Relaxed structures from a DFT study of these cases:
- solid Sr(C14H23)2(thf) (C14H23 has SMILES CC(C)c1cc(C(C)C)c(C(C)C)[cH-]1); molecular crystal, 2 formula units per primitive cell
- gaseous Sr(C14H23)2(thf) (C14H23 has SMILES CC(C)c1cc(C(C)C)c(C(C)C)[cH-]1); 2 formula units per primitive cell

They can include metastable forms, forms that only their symmetry keeps from distorting, and reference structures, such as a clean host or a free molecule. Many lattices were held, and may come from another functional.

The crystal (SrC32H54O), relaxed in rev-vdW-DF2 with the lattice free:
{"group": "C2/c", "cell": {"a": 13.556, "b": 12.398, "c": 18.665, "beta": 107.18}, "sites": [["C", "8f", 0.0019, 0.4097, 0.3835], ["C", "8f", 0.0473, 0.2626, 0.7849], ["C", "8f", 0.0649, 0.3181, 0.1011], ["C", "8f", 0.0881, 0.0314, 0.5993], ["C", "8f", 0.0886, 0.1479, 0.7873], ["C", "8f", 0.1144, 0.2512, 0.1699], ["C", "8f", 0.1437, 0.0769, 0.1006], ["C", "8f", 0.1455, 0.2885, 0.2456], ["C", "8f", 0.1456, 0.3243, 0.5921], ["C", "8f", 0.1465, 0.3628, 0.0666], ["C", "8f", 0.1513, 0.1436, 0.17], ["C", "8f", 0.1742, 0.1443, 0.4147], ["C", "8f", 0.2016, 0.2054, 0.2926], ["C", "8f", 0.2048, 0.1154, 0.2458], ["C", "8f", 0.2414, 0.2109, 0.3773], ["C", "8f", 0.249, 0.4423, 0.9091], ["H", "8f", 0.0089, 0.0203, 0.603], ["H", "8f", 0.0139, 0.2651, 0.058], ["H", "8f", 0.0242, 0.2801, 0.8356], ["H", "8f", 0.0366, 0.4574, 0.4346], ["H", "8f", 0.0442, 0.4655, 0.1596], ["H", "8f", 0.0647, 0.3783, 0.3632], ["H", "8f", 0.0823, 0.0761, 0.5471], ["H", "8f", 0.0932, 0.1728, 0.3984], ["H", "8f", 0.0952, 0.2712, 0.6131], ["H", "8f", 0.0981, 0.1237, 0.0514], ["H", "8f", 0.1061, 0.3218, 0.7812], ["H", "8f", 0.1102, 0.4079, 0.0145], ["H", "8f", 0.1194, 0.3218, 0.5303], ["H", "8f", 0.1218, 0.1171, 0.8448], ["H", "8f", 0.1302, 0.3683, 0.2646], ["H", "8f", 0.1306, 0.0826, 0.6467], ["H", "8f", 0.1352, 0.4073, 0.6095], ["H", "8f", 0.1471, 0.1409, 0.757], ["H", "8f", 0.1753, 0.0579, 0.4001], ["H", "8f", 0.1935, 0.2975, 0.0533], ["H", "8f", 0.1992, 0.418, 0.1064], ["H", "8f", 0.2002, 0.4887, 0.8613], ["H", "8f", 0.2025, 0.15, 0.4764], ["H", "8f", 0.2094, 0.3655, 0.9116], ["H", "8f", 0.236, 0.2962, 0.3933], ["H", "8f", 0.2431, 0.0383, 0.2643], ["H", "8f", 0.2459, 0.0123, 0.0392], ["O", "4e", 0, 0.0799, 0.75], ["Sr", "4e", 0, 0.1274, 0.25]]}

A free molecule (32 C, 54 H, 1 O and 1 Sr atoms), relaxed in rev-vdW-DF2:
88
pbc="F F F"
H -1.438 2.53 1.444
H -0.527 4.046 1.615
H 0.12 2.769 0.577
H -1.432 2.31 4.044
H 0.121 2.309 4.908
H -0.482 3.812 4.15
H -0.464 -2.774 -1.627
H 0.812 -4.009 -1.588
H 0.914 -2.636 -0.478
H -0.027 -2.496 -4.184
H 1.61 -2.087 -4.742
H 1.271 -3.711 -4.075
H 4.169 -1.009 1.457
H 4.365 -2.704 0.956
H 3.264 -1.625 0.057
H 2.247 -3.058 4.036
H 3.79 -3.524 3.267
H 3.54 -1.852 3.849
H -1.601 -2.919 0.766
H -2.307 -3.958 2.03
H -2.608 -2.202 2.053
H -1.711 -2.21 4.508
H -1.377 -3.959 4.381
H -0.077 -2.821 4.836
H 3.982 2.053 -0.675
H 3.65 3.731 -0.187
H 2.706 2.389 0.516
H 2.126 3.618 -3.616
H 3.332 4.436 -2.584
H 3.621 2.769 -3.162
H -2.107 2.444 -1.122
H -2.8 3.304 -2.52
H -2.643 1.529 -2.557
H -1.334 1.82 -4.8
H -1.478 3.594 -4.655
H 0.128 2.827 -4.831
H -3.553 -0.137 1.579
H -3.309 1.387 0.663
H -3.114 -0.717 -2.219
H -2.673 -2.153 -1.238
H -5.75 0.097 0.547
H -5.055 0.838 -0.921
H -5.336 -1.517 -1.611
H -4.765 -2.095 -0.021
H 1.327 2.791 2.764
H 2.475 -2.304 -2.399
H 2.009 -3.194 1.552
H 0.123 -3.554 2.44
H 1.401 3.631 -1.225
H -0.314 3.529 -2.458
H 2.649 0.672 2.053
H -1.54 0.025 3.073
H 3.069 0.06 -1.505
H -0.881 -0.335 -3.305
O -2.557 -0.328 -0.245
C -0.42 2.952 1.526
C -0.408 2.719 4.035
C 0.624 -2.925 -1.506
C 1.047 -2.637 -3.974
C 3.633 -1.887 1.06
C 3.049 -2.713 3.366
C -1.849 -2.973 1.839
C -0.961 -2.955 4.195
C 3.179 2.759 -0.406
C 2.849 3.468 -2.8
C -2.155 2.46 -2.224
C -0.866 2.721 -4.371
C -3.572 0.322 0.576
C -3.205 -1.19 -1.226
C -4.893 0.076 -0.141
C -4.656 -1.3 -0.775
C 0.315 2.343 2.735
C 1.397 -2.124 -2.571
C 2.488 -2.298 1.993
C -0.601 -2.763 2.712
C 2.163 2.893 -1.547
C -0.754 2.589 -2.842
C 1.687 0.184 2.221
C -0.511 -0.149 2.748
C 2.065 0.297 -1.861
C -0.009 0.082 -2.798
C 0.491 0.848 2.595
C 1.164 -0.636 -2.436
C 1.44 -1.219 2.154
C 0.069 -1.426 2.488
C 1.467 1.592 -1.876
C 0.175 1.458 -2.465
Sr -0.001 0 0

A free molecule (32 C, 54 H, 1 O and 1 Sr atoms), relaxed in rev-vdW-DF2:
88
pbc="F F F"
H 0.525 -1.517 2.77
H 2.037 -1.686 3.682
H 1.952 -0.501 2.365
H 0.577 -4.052 2.247
H 2.005 -4.753 1.453
H 2.106 -4.189 3.146
H 0.984 2.301 -3.338
H -0.205 3.225 -4.284
H 0.742 4.032 -3.005
H -0.884 0.605 -2.7
H -2.41 1.223 -1.987
H -2.02 1.54 -3.694
H 3.91 -0.274 -2.675
H 3.215 0.719 -3.976
H 2.735 1.002 -2.28
H 3.133 -2.457 -3.771
H 1.478 -2.579 -4.412
H 2.625 -1.424 -5.138
H -2.403 -1.25 -1.807
H -3.002 -2.56 -2.852
H -2.432 -2.928 -1.207
H -0.867 -4.679 -2.233
H -1.418 -4.247 -3.875
H 0.321 -4.214 -3.464
H 3.795 2.412 0.286
H 4.393 2.019 1.914
H 3.33 0.876 1.048
H 2.853 4.635 1.192
H 1.766 4.635 2.597
H 3.492 4.222 2.81
H -1.047 1.391 4.682
H -1.501 0.635 3.131
H 0.22 0.793 3.587
H -2.306 3.507 4.153
H -2.041 4.374 2.613
H -2.877 2.805 2.624
H -2.388 -2.825 1.209
H -1.736 -2 2.663
H -3.581 0.838 1.495
H -3.598 0.228 -0.192
H -4.375 -2.811 2.623
H -3.941 -1.231 3.334
H -5.557 -0.59 1.576
H -4.841 -1.76 0.433
H 3.188 -2.543 1.626
H -1.613 3.564 -2.279
H 0.992 -0.263 -3.638
H -0.691 -1.892 -3.52
H 2.097 2.157 2.839
H 0.044 3.266 3.455
H 3.203 -1.005 -0.55
H -0.368 -3.399 0.148
H 1.892 2.623 -1.077
H -2.222 2.735 0.341
O -2.277 -0.743 1.094
C 1.627 -1.511 2.673
C 1.674 -3.974 2.155
C 0.227 3.1 -3.279
C -1.587 1.46 -2.682
C 2.989 0.226 -3.017
C 2.294 -1.877 -4.188
C -2.244 -2.301 -2.095
C -0.689 -4.003 -3.084
C 3.52 1.944 1.246
C 2.623 4.119 2.138
C -0.761 1.292 3.621
C -2.059 3.381 3.087
C -2.504 -1.954 1.877
C -3.553 -0.069 0.867
C -3.926 -1.831 2.409
C -4.621 -1.077 1.269
C 2.082 -2.581 1.665
C -0.862 2.75 -2.261
C 1.855 -0.793 -3.185
C -0.822 -2.537 -2.63
C 2.299 2.638 1.861
C -0.715 2.662 2.921
C 2.223 -1.466 -0.685
C 0.35 -2.715 -0.309
C 1.021 2.579 -0.424
C -1.135 2.632 0.327
C 1.572 -2.285 0.273
C -0.333 2.651 -0.847
C 1.427 -1.405 -1.868
C 0.253 -2.181 -1.629
C 1.059 2.522 1.002
C -0.287 2.572 1.47
Sr -0.004 0.04 0.138
